Relaxed structures: amorphous SiO2/HfO2 with an oxide layer of 50% Mg and 50% Pm

Each slab has the added oxide between SiO2 below and HfO2 above. Learned potentials melted, quenched and relaxed it. DFT then relaxed only its middle, for up to 12 steps.

A slab (Hf24Mg4O106Pm4Si24), relaxed in r2SCAN:
162
Lattice="10.5 0 0 0 10.5 0 0 0 29" pbc="T T F"
O 9.89 1.242 5.335
O 2.17 0.05 5.376
O 4.675 0.869 5.401
O 7.197 1.579 5.578
O 4.207 8.718 5.737
O 5.341 3.475 5.856
Si 0.76 0.581 6.028
Si 3.661 10.243 6.005
Si 5.706 1.906 6.121
O 4.379 6.017 6.115
O 2.787 3.875 6.217
Si 8.631 1.666 6.328
Si 4.265 4.461 6.57
Si 4.683 7.5 6.728
O 0.191 9.733 6.735
O 8.65 3.185 6.917
O 0.354 4.46 6.886
O 1.183 1.843 6.953
O 6.298 7.531 6.989
Si 1.56 3.396 7.165
O 8.454 5.859 7.292
Si 9.352 4.511 7.521
O 8.646 0.603 7.571
O 3.704 10.429 7.631
O 5.608 1.663 7.738
Si 7.62 7.162 7.876
O 8.622 8.437 7.873
Si 9.533 9.768 7.877
O 3.813 7.754 8.084
O 4.452 4.374 8.194
Si 4.726 0.668 8.661
O 2.054 3.38 8.71
O 9.582 4.357 9.117
Si 3.189 4.394 9.245
O 2.533 5.858 9.272
O 10.272 9.777 9.344
O 7.045 6.91 9.396
Si 3.209 7.3 9.476
O 5.708 10.174 9.467
O 1.986 8.293 9.716
O 3.844 1.43 9.787
O 4.52 7.281 10.413
Si 0.945 9.319 10.359
Si 9.707 3.76 10.623
Si 6.11 7.246 10.694
O 1.832 0.071 10.827
O 8.642 2.571 10.833
O 3.376 4.008 10.803
O 0.705 3.17 10.875
Si 5.915 10.137 11.094
Si 3.225 0.788 11.157
O 6.514 8.669 11.376
O 6.92 0.76 11.605
Si 2.113 3.384 11.643
O 0.406 8.591 11.729
O 9.442 4.9 11.773
O 6.304 6.138 11.841
O 4.42 10.361 11.755
Si 8.243 1.586 12.083
O 2.736 1.956 12.174
O 2.583 6.862 12.352
O 9.456 0.701 12.564
Si 1.308 7.654 12.81
O 1.785 4.21 12.949
O 7.777 2.58 13.3
Si 9.49 5.483 13.282
Si 6.494 6.032 13.447
O 0.099 6.659 13.404
Mg 10.282 9.813 13.579
O 5.952 4.477 13.691
O 8.078 6.186 13.722
Pm 3.518 5.388 13.903
O 1.47 8.658 14.061
Si 6.722 3.157 14.363
O 5.573 6.951 14.383
Pm 0.855 2.708 14.525
O 9.787 4.474 14.506
O 5.586 2.117 14.804
O 0.512 0.581 14.967
O 9.389 8.749 15.184
O 2.845 3.414 15.287
Mg 0.484 7.299 15.386
O 2.328 6.349 15.455
O 7.427 3.74 15.692
Hf 4.467 2.803 16.333
Pm 3.453 8.252 16.313
Pm 7.403 8.269 16.456
Hf 10.446 10 16.467
O 0.144 3.213 16.625
Hf 9.028 4.559 16.585
O 4.414 4.753 16.655
O 5.573 9.516 16.729
Mg 2.223 4.87 16.843
O 10.114 6.251 16.858
O 1.079 8.469 16.938
O 7.482 6.047 17.392
O 8.649 10.097 17.351
O 3.342 1.923 17.6
O 4.744 7.056 17.945
O 3.371 9.755 18.011
Hf 5.721 5.268 18.128
O 0.634 0.446 18.17
O 8.787 3.364 18.245
O 2.135 6.34 18.169
O 5.668 3.164 18.28
Hf 0.289 2.436 18.578
O 1.765 3.837 18.559
Hf 0.353 7.086 18.665
Hf 5.375 9.98 18.694
O 7.021 8.727 18.935
O 6.843 0.896 19.23
Hf 8.487 10.133 19.338
Hf 3.353 2.95 19.367
Hf 3.404 6.991 19.499
Hf 2.288 10.322 19.544
Hf 7.409 2.912 19.556
O 9.909 5.63 19.643
Mg 8.083 6.528 19.626
O 6.955 4.885 19.749
O 1.75 8.327 19.742
O 4.195 5.024 19.787
O 9.566 8.416 19.752
O 4.258 1.122 19.902
O 9.352 1.534 19.906
O 1.723 1.752 19.939
O 4.481 8.651 20.017
O 8.365 10.229 21.549
O 3.123 3.225 21.555
O 8.374 3.219 21.551
O 3.116 6.734 21.559
O 8.368 6.729 21.552
O 3.114 10.232 21.556
O 0.402 3.226 21.743
O 5.651 3.227 21.743
O 0.394 6.728 21.75
O 5.643 6.729 21.753
O 0.392 10.229 21.75
O 5.642 10.228 21.752
Hf 4.53 1.479 22.038
Hf 9.78 1.478 22.035
Hf 4.534 4.976 22.04
Hf 9.785 4.974 22.034
Hf 4.527 8.48 22.044
Hf 9.779 8.479 22.036
Hf 1.867 3.226 23.137
Hf 7.119 3.224 23.134
Hf 1.865 6.729 23.141
Hf 7.118 6.726 23.137
Hf 1.863 10.23 23.14
Hf 7.115 10.227 23.136
O 3.158 1.479 23.513
O 8.408 1.473 23.509
O 3.162 4.977 23.509
O 8.413 4.973 23.502
O 3.157 8.484 23.516
O 8.409 8.479 23.507
O 0.716 1.482 23.565
O 5.968 1.48 23.564
O 0.722 4.976 23.564
O 5.974 4.975 23.564
O 0.716 8.479 23.563
O 5.969 8.478 23.567

A slab (Hf24Mg4O106Pm4Si24), relaxed in r2SCAN:
162
Lattice="10.5 0 0 0 10.5 0 0 0 29" pbc="T T F"
O 2.688 8.373 5.34
O 8.114 7.74 5.437
O 5.634 8.903 5.379
O 8.917 5.226 5.672
O 0.233 7.231 5.661
O 9.83 2.774 5.884
O 2.514 5.866 6.01
Si 4.132 8.754 6.042
O 7.098 3.295 6.088
Si 9.237 6.753 6.1
O 1.936 1.716 6.16
Si 1.753 7.309 6.187
Si 7.04 8.724 6.184
O 4.581 2.198 6.349
O 4.945 4.82 6.33
Si 8.638 3.799 6.385
O 7.721 10.191 6.403
O 3.812 10.216 6.649
Si 0.407 1.832 6.711
O 10.269 0.332 6.756
Si 5.612 3.394 6.753
Si 3.354 1.25 6.861
Si 3.883 5.871 6.905
O 4.424 7.41 6.93
Si 8.854 0.055 7.515
O 9.16 6.843 7.723
O 6.888 8.104 7.705
O 1.863 7.658 7.807
O 8.757 3.938 8.012
O 0.353 2.418 8.25
O 3.043 1.366 8.429
O 8.46 1.379 8.365
O 5.71 3.415 8.358
O 3.432 5.638 8.46
Si 8.254 7.881 8.577
O 9.001 9.326 8.56
Si 9.342 2.672 8.843
Si 2.546 6.866 9.085
Mg 5.746 8.203 9.725
O 3.587 7.799 9.948
Si 3.086 1.61 10.027
Si 5.592 3.256 9.979
O 1.282 6.579 9.99
O 7.631 7.436 9.976
O 6.311 10.072 10.041
O 4.012 2.899 10.335
O 0.81 4.114 10.347
O 6.572 2.18 10.536
O 9.513 2.362 10.453
Mg 7.871 0.832 10.622
O 5.926 4.71 10.593
O 3.77 0.286 10.657
O 1.618 1.677 10.679
O 9.355 5.721 10.82
Si 0.475 5.573 10.975
Si 0.529 2.766 11.213
Si 5.205 10.326 11.201
Si 8.371 6.857 11.447
O 5.051 8.725 11.642
Si 3.783 7.701 11.664
O 4.37 6.235 11.806
Si 5.742 5.374 12.079
O 9.185 7.971 12.148
O 7.052 6.345 12.21
O 8.167 0.075 12.365
O 1.034 5.7 12.432
O 5.507 0.607 12.585
O 2.592 8.114 12.625
O 0.549 2.974 12.782
O 5.544 4.441 13.331
Si 6.973 0.376 13.4
Mg 8.856 8.997 13.704
O 7.129 1.808 14.083
Hf 1.326 4.665 14.112
O 6.833 9.486 14.249
Pm 4.862 2.479 14.313
O 4.419 7.323 14.334
Si 2.833 7.786 14.277
O 3.043 3.826 14.732
O 1.931 6.555 14.796
O 10.194 4.421 15.127
O 3.007 9.144 15.137
O 9.597 10.397 15.21
O 9.385 7.816 15.287
Pm 8.868 2.235 15.448
O 5.043 0.54 15.542
Hf 5.204 8.982 15.488
Pm 4.755 5.526 15.842
O 6.367 3.784 16.026
Mg 9.738 6.048 16.135
O 6.213 7.325 16.141
Si 9.65 9.103 16.239
O 7.665 1.121 16.865
O 0.599 9.027 17.009
Pm 1.99 0.504 17.334
Hf 5.884 1.001 17.399
O 3.762 1.923 17.42
O 9.037 3.182 17.535
O 3.33 6.327 17.543
O 8.592 9.02 17.514
O 5.738 9.395 17.485
O 0.488 6.091 17.621
O 8.368 5.982 17.674
O 3.079 9.221 17.84
Hf 7.231 4.132 17.875
Hf 1.726 7.586 18.058
Hf 6.964 7.582 18.051
O 5.846 5.628 18.152
O 5.951 2.825 18.627
O 0.158 0.777 18.657
Hf 9.644 2.482 19.341
Hf 9.792 5.823 19.302
Hf 4.231 6.016 19.321
Hf 9.507 9.531 19.347
O 5.414 0.572 19.381
Hf 4.131 2.332 19.376
Hf 4.359 9.407 19.37
O 5.494 7.728 19.464
O 0.283 7.818 19.491
O 0.271 4.098 19.564
O 3.386 4.199 19.734
O 2.891 0.688 19.762
O 8.192 4.22 19.78
O 2.931 7.585 19.813
O 8.201 7.79 19.752
O 8.412 0.673 19.852
O 4.164 2.442 21.452
O 9.415 2.434 21.454
O 4.17 5.934 21.452
O 9.419 5.937 21.451
O 4.169 9.432 21.455
O 9.418 9.434 21.454
O 1.639 2.435 21.649
O 6.889 2.436 21.648
O 1.645 5.937 21.644
O 1.642 9.436 21.649
O 6.892 9.434 21.646
O 6.894 5.937 21.651
Hf 2.755 0.686 21.939
Hf 8.007 0.686 21.938
Hf 2.758 4.186 21.936
Hf 8.006 4.186 21.938
Hf 2.761 7.687 21.938
Hf 8.011 7.686 21.939
Hf 0.169 2.434 23.038
Hf 5.419 2.436 23.036
Hf 0.176 5.935 23.033
Hf 5.423 5.935 23.038
Hf 0.173 9.433 23.038
Hf 5.426 9.434 23.036
O 4.129 0.691 23.407
O 9.378 0.686 23.411
O 4.126 4.189 23.413
O 9.379 4.189 23.409
O 4.134 7.685 23.412
O 9.385 7.687 23.412
O 1.319 0.684 23.465
O 6.569 0.684 23.461
O 1.32 4.186 23.459
O 6.568 4.184 23.462
O 1.326 7.684 23.461
O 6.575 7.687 23.463

A slab (Hf24Mg4O106Pm4Si24), relaxed in r2SCAN:
162
Lattice="10.5 0 0 0 10.5 0 0 0 29" pbc="T T F"
O 8.064 9.692 5.342
O 6.904 7.275 5.584
O 8.141 2.042 5.784
O 1.143 9.414 5.847
O 1.685 6.778 5.853
O 9.667 7.594 5.858
O 4.306 6.373 5.98
Si 8.178 8.204 6.048
O 1.596 1.596 6.161
O 2.412 4.269 6.221
Si 8.206 0.493 6.337
Si 0.683 7.931 6.381
O 10.346 3.455 6.536
Si 2.838 5.842 6.507
Si 5.647 7.048 6.636
Si 0.858 0.258 6.729
Si 1.409 3.101 6.794
O 9.749 0.4 6.851
Si 8.802 3.103 6.86
O 8.108 4.556 7.035
O 6.993 0.261 7.432
O 5.395 8.51 7.365
O 7.948 8.412 7.668
O 6.148 6.028 7.784
O 0.767 7.976 8.012
O 2.857 6.079 8.101
Si 6.639 9.309 8.101
O 8.52 2.298 8.257
O 1.36 10.481 8.252
O 1.627 2.932 8.381
Si 7.375 5.182 8.352
O 4.413 2.893 8.845
Si 0.899 9.18 9.102
O 6.852 3.969 9.286
O 8.297 6.066 9.308
Si 2.882 2.875 9.403
Si 3.011 5.803 9.649
Mg 8.475 7.844 9.647
O 6.251 1.291 9.7
Si 5.818 2.84 9.705
O 6.78 9.232 9.708
O 9.948 9.175 10.072
O 2.78 4.303 10.177
O 4.478 6.32 10.154
O 1.965 9.46 10.344
O 2.77 1.602 10.388
O 1.927 6.715 10.447
Si 6.61 0.1 10.69
O 0.308 0.932 10.936
Si 1.871 0.468 11.084
O 8.142 0.298 11.242
O 5.534 3.05 11.33
Si 9.688 10.35 11.352
Si 4.87 6.58 11.687
O 5.566 10.291 11.799
O 6.278 7.312 11.861
Si 2.116 6.823 12.051
O 3.622 7.553 12.309
O 8.787 7.439 12.443
O 4.897 5.248 12.546
O 2.317 0.168 12.603
O 0.882 7.649 12.621
Mg 4.005 9.67 12.61
Si 4.882 3.64 12.664
O 2.163 5.371 12.685
O 0.851 2.909 13.048
O 3.386 3.144 12.95
O 9.858 10.15 12.955
Si 7.306 7.182 13.131
Pm 9.18 3.401 13.281
Si 10.085 6.971 13.336
Si 2.043 3.928 13.441
O 10.114 5.393 13.559
O 7.326 5.729 13.815
O 5.709 3.218 14.017
O 7.018 8.408 14.128
Mg 8.258 9.965 14.126
O 4.564 10.068 14.388
Pm 1.075 0.673 14.668
O 7.278 1.091 14.688
O 10.049 7.741 14.78
O 1.952 4.276 15.029
Hf 5.275 1.226 15.178
O 10.146 2.269 15.256
O 8.411 3.851 15.34
Hf 6.515 4.665 15.38
O 4.986 5.965 15.357
O 3.366 1.883 15.501
O 2.221 7.644 15.521
Pm 5.204 8.3 15.689
O 9.293 10.384 15.813
Mg 0.089 4.227 15.908
Si 0.679 7.531 15.946
Hf 8.368 1.847 16.317
O 6.339 2.741 16.598
Pm 3.062 5.658 16.563
O 0.399 6.101 16.729
O 5.279 0.013 16.836
O 7.173 8.188 16.867
O 1.58 0.635 17.143
O 0.253 8.551 17.142
Hf 2.78 2.333 17.297
O 6.964 5.239 17.34
Hf 8.714 9.281 17.374
O 1.208 3.597 17.546
O 4.162 3.861 17.743
O 4.859 7.111 17.765
O 7.697 0.35 17.923
O 8.892 3.001 17.977
Hf 5.986 3.688 18.468
O 2.354 6.685 18.529
Hf 6.903 6.93 18.537
O 3.625 1.244 18.744
O 8.838 7.583 18.692
Hf 5.5 0.115 18.783
Hf 0.334 7.097 18.771
Hf 1.96 0.012 19.031
Hf 10.426 3.388 19.059
O 3.615 9.293 19.072
O 6.046 1.933 19.487
Hf 3.909 7.426 19.454
O 6.042 8.674 19.533
O 0.833 1.698 19.587
O 0.217 5.287 19.602
O 5.879 5.445 19.607
O 0.86 8.871 19.604
O 2.243 0.075 21.224
O 7.492 0.081 21.232
O 2.243 3.582 21.225
O 7.498 3.578 21.233
O 2.247 7.077 21.225
O 7.498 7.072 21.23
O 4.967 0.081 21.427
O 10.213 0.078 21.416
O 4.968 3.578 21.418
O 10.219 3.582 21.429
O 4.971 7.078 21.427
O 10.219 7.081 21.422
Hf 0.829 1.828 21.705
Hf 6.083 1.83 21.716
Hf 0.834 5.332 21.71
Hf 6.085 5.327 21.713
Hf 0.832 8.831 21.707
Hf 6.081 8.829 21.713
Hf 3.492 0.078 22.811
Hf 8.746 0.077 22.814
Hf 3.495 3.577 22.809
Hf 8.747 3.579 22.82
Hf 3.495 7.077 22.813
Hf 8.748 7.078 22.815
O 2.196 1.828 23.177
O 4.637 1.832 23.237
O 7.449 1.832 23.192
O 9.891 1.824 23.233
O 2.197 5.333 23.188
O 4.639 5.324 23.232
O 7.45 5.328 23.191
O 9.893 5.333 23.238
O 2.2 8.83 23.182
O 4.641 8.827 23.237
O 7.452 8.828 23.183
O 9.894 8.831 23.235

A slab (Hf24Mg4O106Pm4Si24), relaxed in r2SCAN:
162
Lattice="10.5 0 0 0 10.5 0 0 0 29" pbc="T T F"
O 3.106 8.949 5.318
O 0.48 10.253 5.348
O 5.95 8.423 5.47
O 4.925 0.256 5.799
O 8.492 9.428 5.906
O 8.967 1.576 6.048
Si 4.584 9.181 5.996
Si 1.683 9.349 6.042
O 7.892 6.78 6.145
Si 9.61 0.079 6.226
Si 7.364 8.308 6.314
O 0.907 7.991 6.435
O 6.48 2.259 6.562
O 8.209 4.13 6.738
O 10.202 5.732 6.857
Si 5.309 1.259 7.003
Si 8.014 2.541 6.97
Si 8.597 5.654 7.089
O 3.987 2.076 7.372
O 2.145 10.183 7.353
Si 0.682 6.831 7.513
O 4.511 8.769 7.59
O 10.131 0.107 7.783
O 2.105 6.207 7.885
O 7.072 8.589 7.897
Si 1.116 0.447 8.347
O 5.833 0.377 8.266
O 1.533 2.036 8.332
O 8.243 2.182 8.542
Si 5.747 9.278 8.536
Si 3.064 2.583 8.57
O 3.358 4.165 8.637
O 8.265 6.064 8.638
O 0.012 7.313 8.918
Si 2.675 5.5 9.205
O 4.012 6.403 9.713
Si 9.157 6.893 9.726
O 1.118 10.298 9.814
O 3.46 1.763 9.923
Si 7.605 2.49 9.985
O 5.539 8.641 9.997
O 6.334 3.435 10.178
O 8.589 8.25 10.447
O 7.178 0.987 10.474
O 1.774 5.343 10.5
Si 4.987 7.255 10.682
O 8.882 3.092 10.852
O 9.485 5.86 10.97
Si 0.906 9.996 11.38
Si 3.434 1.356 11.479
O 6.115 6.379 11.454
O 4.717 0.368 11.688
Si 6.331 0.634 11.794
Si 9.184 4.401 11.767
O 1.226 8.502 11.793
Si 8.645 9.027 11.893
O 9.815 10.236 11.87
O 1.925 0.73 11.991
O 4.089 7.833 11.954
Pm 5.601 4.008 12.176
O 3.458 2.721 12.338
O 7.249 9.858 12.333
Pm 1.275 6.374 12.358
O 0.116 4.192 12.494
O 7.89 4.666 12.713
O 6.518 1.867 12.828
Mg 1.499 2.788 12.799
Mg 7.444 6.563 13.06
O 8.797 7.958 13.07
O 4.051 5.505 13.328
Si 4.345 7.108 13.365
Pm 8.301 1.029 14.131
O 5.76 7.177 14.219
O 3.079 7.653 14.271
O 1.202 2.97 14.676
O 10.249 0.397 15.014
O 1.582 5.638 14.989
O 5.865 3.896 15.299
Mg 4.829 5.64 15.381
O 8.239 6.013 15.361
O 7.101 10.239 15.438
O 8.595 2.775 15.639
Si 1.788 4.124 15.604
Si 2.352 7.006 15.605
O 3.404 3.919 15.685
O 1.208 8.051 15.915
O 4.849 1.583 15.963
Mg 10.492 2.193 16.039
Pm 7.189 7.921 16.107
Si 4.712 3.136 16.21
Hf 7.635 4.443 16.252
Hf 0.322 9.702 16.494
O 3.492 6.49 16.61
Hf 6.16 0.511 16.992
O 1.051 3.861 17.027
O 6.023 5.912 16.994
O 9.038 9.197 17.152
O 0.899 0.988 17.274
O 5.508 9.201 17.397
O 4.858 3.6 17.782
O 7.797 0.956 18.189
O 8.206 4.216 18.211
O 7.558 7.543 18.406
O 1.201 9.253 18.382
O 1.379 6.106 18.48
O 4.864 0.931 18.62
Hf 4.682 5.911 18.589
Hf 1.234 4.125 19.048
Hf 8.468 9.264 19.084
Hf 1.216 0.799 19.216
O 3.817 7.627 19.165
O 2.491 2.422 19.289
O 10.38 2.538 19.301
Hf 4.694 9.442 19.267
Hf 8.321 2.376 19.445
Hf 8.28 6.001 19.375
Hf 1.252 7.647 19.531
Hf 4.558 2.634 19.613
O 3.331 4.748 19.716
O 9.746 7.722 19.67
O 6.338 5.516 19.81
O 10.023 5.018 19.942
O 6.586 9.716 19.919
O 2.944 10.241 19.935
O 9.89 10.487 19.896
O 6.497 2.804 20.007
O 1.243 1.204 21.482
O 4.744 1.204 21.485
O 8.244 1.205 21.485
O 1.245 6.456 21.491
O 4.744 6.452 21.488
O 8.247 6.456 21.488
O 1.247 3.928 21.68
O 4.746 3.925 21.682
O 8.247 3.929 21.685
O 1.247 9.177 21.683
O 4.747 9.175 21.68
O 8.245 9.177 21.682
Hf 2.997 5.042 21.97
Hf 6.497 5.041 21.97
Hf 9.997 5.044 21.973
Hf 2.998 10.29 21.965
Hf 6.497 10.291 21.968
Hf 9.995 10.292 21.966
Hf 1.246 2.454 23.068
Hf 4.746 2.453 23.071
Hf 8.246 2.453 23.071
Hf 1.245 7.706 23.076
Hf 4.746 7.704 23.072
Hf 8.245 7.705 23.072
O 2.996 1.158 23.436
O 6.497 1.157 23.442
O 9.996 1.159 23.438
O 2.998 6.408 23.444
O 6.496 6.409 23.441
O 9.995 6.41 23.446
O 2.996 3.599 23.495
O 6.495 3.599 23.497
O 9.999 3.599 23.495
O 6.494 8.85 23.496
O 2.997 8.851 23.496
O 9.995 8.852 23.495

A slab (Hf24Mg4O106Pm4Si24), relaxed in r2SCAN:
162
Lattice="10.5 0 0 0 10.5 0 0 0 29" pbc="T T F"
O 5.563 3.87 5.402
O 8.309 4.967 5.416
O 2.836 3.386 5.636
O 0.028 6.51 5.676
O 0.514 9.245 5.792
O 0.252 3.848 5.9
O 1.137 1.319 6.094
Si 7.028 4.199 6.104
Si 9.777 5.136 6.138
O 6.629 0.207 6.296
O 9.182 0.542 6.315
O 7.637 2.713 6.312
Si 4.324 3.213 6.278
O 4.456 1.588 6.407
Si 1.472 2.885 6.373
Si 0.607 7.782 6.506
O 4.326 9.26 6.456
Si 0.201 0.11 6.627
Si 5.103 0.162 6.848
Si 7.81 1.194 6.812
O 2.194 7.564 6.824
O 6.644 5.121 7.399
Si 3.623 8.075 7.395
O 4.559 6.758 7.608
O 4.365 4.037 7.701
O 9.522 5.233 7.725
O 10.154 7.907 7.829
O 1.792 2.909 7.964
Si 5.218 5.362 8.167
O 0.399 10.289 8.248
O 7.838 1.337 8.414
O 5.194 0.178 8.456
O 3.38 8.829 8.82
O 9.426 3.065 9.092
Si 10.381 8.952 9.061
Si 9.728 4.649 9.178
Si 1.675 3.368 9.52
O 0.783 4.794 9.587
Si 4.255 9.966 9.577
Si 8.387 2.016 9.722
O 5.417 5.378 9.745
O 9.014 9.003 9.958
O 1.011 8.835 10.238
O 3.044 3.808 10.32
O 8.705 5.266 10.296
O 3.069 0.137 10.422
O 0.965 2.263 10.359
O 7.384 2.941 10.592
O 5.289 9.509 10.695
O 8.837 0.909 10.836
Si 2.011 9.689 11.236
Si 5.48 5.686 11.318
Si 8.686 9.863 11.296
Si 7.988 4.231 11.38
O 5.914 7.194 11.522
Si 3.087 4.087 11.922
O 1.258 0.41 12.027
Mg 0.357 2.672 12.041
O 6.67 4.857 12.047
Si 5.855 8.729 11.961
O 7.372 9.319 12.029
O 4.076 5.399 12.079
O 9.213 3.897 12.395
O 2.521 8.706 12.407
O 1.592 4.261 12.59
O 3.882 2.886 12.7
O 9.595 9.737 12.672
Mg 10.46 5.471 12.823
Si 0.285 0.187 13.26
O 0.238 7.284 13.313
O 5.231 8.796 13.417
O 10.267 1.648 13.612
Hf 1.872 7.964 14.24
Si 4.106 2.56 14.272
O 7.555 6.511 14.383
O 0.945 9.985 14.535
Pm 8.937 8.278 14.624
O 4.067 1.006 14.654
Mg 9.481 2.979 14.691
O 2.738 6.176 14.738
O 10.066 4.978 14.77
O 5.427 3.262 14.865
Pm 5.33 6.99 14.983
Mg 5.155 9.968 15.043
O 2.824 3.184 15.065
Hf 1.536 4.683 15.463
O 6.876 9 15.526
O 7.844 3.296 15.595
O 3.603 8.672 15.575
Hf 8.319 5.4 15.884
O 0.555 7.825 15.862
Pm 1.977 1.125 15.981
O 0.445 2.917 16.006
Si 6.334 3.345 16.229
O 6.304 4.972 16.604
O 8.586 7.234 16.795
O 5.431 7.478 17.246
O 5.319 10.096 17.312
O 5.867 2.394 17.444
O 1.671 4.757 17.374
O 9.245 4.801 17.545
O 1.916 9.565 17.541
O 8.975 9.694 17.469
O 0.405 1.016 17.594
Hf 3.752 8.714 17.644
Hf 7.122 8.762 17.596
Hf 0.137 8.545 17.661
O 3.27 1.502 18.077
Hf 10.381 3.118 18.057
O 8.626 2.276 18.226
O 3.213 7.105 18.619
Hf 5.19 0.925 18.762
Pm 5.463 5.749 18.867
O 0.216 7.018 18.871
Hf 1.775 0.594 19.138
Hf 9.118 0.62 19.052
Hf 1.942 5.67 19.14
O 7.388 7.372 19.078
Hf 8.853 5.956 19.163
O 7.096 10.313 19.213
O 3.77 9.922 19.474
O 0.169 4.568 19.615
O 3.594 4.582 19.582
O 7.326 4.686 19.6
O 0.198 9.717 19.552
O 0.326 1.939 19.718
O 1.943 0.553 21.205
O 5.448 0.551 21.204
O 8.946 0.555 21.205
O 1.952 5.803 21.218
O 5.451 5.803 21.218
O 8.954 5.808 21.224
O 1.947 3.277 21.41
O 5.45 3.276 21.407
O 8.949 3.28 21.413
O 1.952 8.524 21.402
O 5.45 8.522 21.403
O 8.95 8.526 21.41
Hf 0.2 4.394 21.706
Hf 3.699 4.392 21.698
Hf 7.199 4.394 21.703
Hf 0.201 9.642 21.686
Hf 3.7 9.64 21.684
Hf 7.199 9.639 21.689
Hf 1.946 1.802 22.793
Hf 5.448 1.802 22.791
Hf 8.947 1.802 22.794
Hf 1.953 7.057 22.8
Hf 5.45 7.055 22.801
Hf 8.953 7.059 22.807
O 0.195 0.507 23.162
O 3.698 0.509 23.156
O 7.196 0.507 23.161
O 0.197 2.948 23.227
O 3.697 2.949 23.222
O 7.196 2.949 23.226
O 0.208 5.761 23.181
O 3.703 5.76 23.173
O 7.2 5.76 23.178
O 0.204 8.205 23.22
O 3.701 8.205 23.221
O 7.199 8.203 23.222

A slab (Hf24Mg4O106Pm4Si24), relaxed in r2SCAN:
162
Lattice="10.5 0 0 0 10.5 0 0 0 29" pbc="T T F"
O 8.124 0.929 5.373
O 7.974 6.078 5.517
O 0.269 1.223 5.645
O 9.106 3.44 5.574
O 7.489 8.835 5.59
O 5.513 0.102 5.686
Si 9.298 1.867 6.011
Si 7.098 10.354 6.035
O 2.879 0.58 6.186
O 4.642 2.486 6.278
Si 8.251 4.642 6.296
O 5.643 7.14 6.31
Si 7.268 7.373 6.271
O 1.047 9.253 6.45
O 6.774 4.021 6.496
O 4.247 4.987 6.533
Si 1.318 0.357 6.566
Si 4.408 0.924 6.57
O 2.831 7.26 6.629
Si 5.257 3.793 6.965
Si 4.265 6.544 6.953
Si 1.547 7.996 7.356
O 7.22 0.104 7.647
O 9.171 1.807 7.632
O 0.276 7.023 7.639
O 9.016 5.047 7.685
O 8.074 7.434 7.704
O 1.049 0.831 8.103
O 4.71 0.629 8.16
Si 9.333 6.546 8.259
O 5.75 8.758 8.463
O 5.366 3.629 8.577
O 4.401 6.579 8.575
Si 6.03 10.327 8.701
Si 10.263 1.562 8.784
O 2.059 8.61 8.764
O 2.837 3.448 9.137
O 0.236 2.918 9.496
Si 4.992 7.762 9.514
O 9.688 0.475 9.839
Si 4.35 3.463 9.79
O 9.374 6.591 9.87
O 6.347 0.123 10.233
Si 1.572 3.507 10.158
Si 2.208 8.637 10.355
O 3.892 8.648 10.485
O 4.854 2.2 10.632
O 1.318 5.01 10.622
O 5.983 7.21 10.651
O 4.37 4.725 10.798
O 1.41 9.932 11.013
O 1.581 7.389 11.065
Si 10.224 10.235 11.162
Si 6.174 1.447 11.257
O 9.505 8.783 11.304
Si 9.385 7.177 11.377
O 7.497 2.241 11.513
O 1.986 2.656 11.499
Si 1.481 5.941 11.964
O 8.035 6.714 12.164
Si 6.442 6.947 12.198
Mg 4.842 9.485 12.227
Si 4.251 5.072 12.367
O 10.41 6.421 12.43
O 10.156 0.643 12.47
O 3.063 6.159 12.512
O 5.601 0.718 12.569
O 5.698 5.629 12.814
Si 2.201 3.268 12.995
Mg 1.547 0.062 13.11
Mg 8.621 1.991 13.072
O 6.077 8.213 13.109
O 3.787 3.723 13.201
O 1.289 4.588 13.187
O 3.427 9.967 13.396
O 1.968 1.972 13.937
O 8.699 3.771 14
Mg 9.514 5.588 14.143
O 1.212 9.057 14.311
O 7.497 1.202 14.626
Pm 5.128 1.189 14.714
Hf 3.208 9.012 15.192
O 8.723 9.054 15.199
O 7.681 5.93 15.295
O 3.991 7.168 15.271
Pm 6.648 8.046 15.435
O 0.117 1.044 15.468
O 0.187 6.482 15.518
Si 1.598 1.641 15.564
Hf 7.509 3.96 15.555
O 5.074 9.693 15.704
Hf 0.132 8.464 15.814
O 2.777 0.593 15.964
O 5.665 3.149 15.974
Hf 8.692 0.464 16.052
O 1.802 3.075 16.294
Pm 2.339 6.021 16.268
O 8.626 2.603 16.594
O 2.004 8.286 16.69
O 7.343 10.232 17.349
O 10.151 9.726 17.391
O 3.629 4.643 17.778
O 7.152 4.552 17.812
Hf 5.332 3.325 18.028
O 0.043 4.03 18.211
Hf 1.988 3.03 18.326
O 3.846 2.065 18.411
Hf 8.652 3.021 18.513
O 1.83 6.449 18.73
O 1.356 1.269 18.796
O 6.716 2.083 18.813
O 8.911 6.667 18.949
O 5.369 6.797 19.035
Pm 3.445 10.388 18.979
O 9.116 1.299 19.24
Hf 7.206 0.109 19.302
Hf 0.011 10.263 19.267
Hf 0.071 5.638 19.402
Hf 7.136 5.858 19.421
Hf 3.672 5.79 19.46
O 5.306 4.365 19.845
O 5.453 9.743 19.785
O 1.985 4.246 19.943
O 1.707 9.33 19.883
O 8.746 9.396 19.915
O 8.72 4.393 19.986
O 0.079 0.237 21.523
O 3.579 0.244 21.52
O 7.079 0.244 21.522
O 0.083 5.487 21.527
O 3.58 5.496 21.524
O 7.079 5.497 21.527
O 0.081 2.961 21.717
O 3.58 2.969 21.72
O 7.083 2.971 21.715
O 0.08 8.211 21.708
O 3.58 8.218 21.722
O 7.079 8.218 21.72
Hf 1.83 4.083 22.009
Hf 5.331 4.087 22.005
Hf 8.833 4.085 22.009
Hf 1.828 9.331 22.001
Hf 5.329 9.335 22.007
Hf 8.83 9.334 22.002
Hf 0.079 1.494 23.108
Hf 3.579 1.496 23.105
Hf 7.08 1.5 23.104
Hf 0.08 6.749 23.106
Hf 3.579 6.746 23.111
Hf 7.079 6.75 23.111
O 1.828 0.202 23.473
O 5.327 0.206 23.476
O 8.829 0.204 23.475
O 1.828 2.643 23.538
O 5.332 2.647 23.53
O 8.83 2.646 23.535
O 1.832 5.454 23.481
O 5.328 5.456 23.479
O 8.83 5.456 23.48
O 1.825 7.896 23.532
O 5.33 7.898 23.539
O 8.833 7.898 23.531
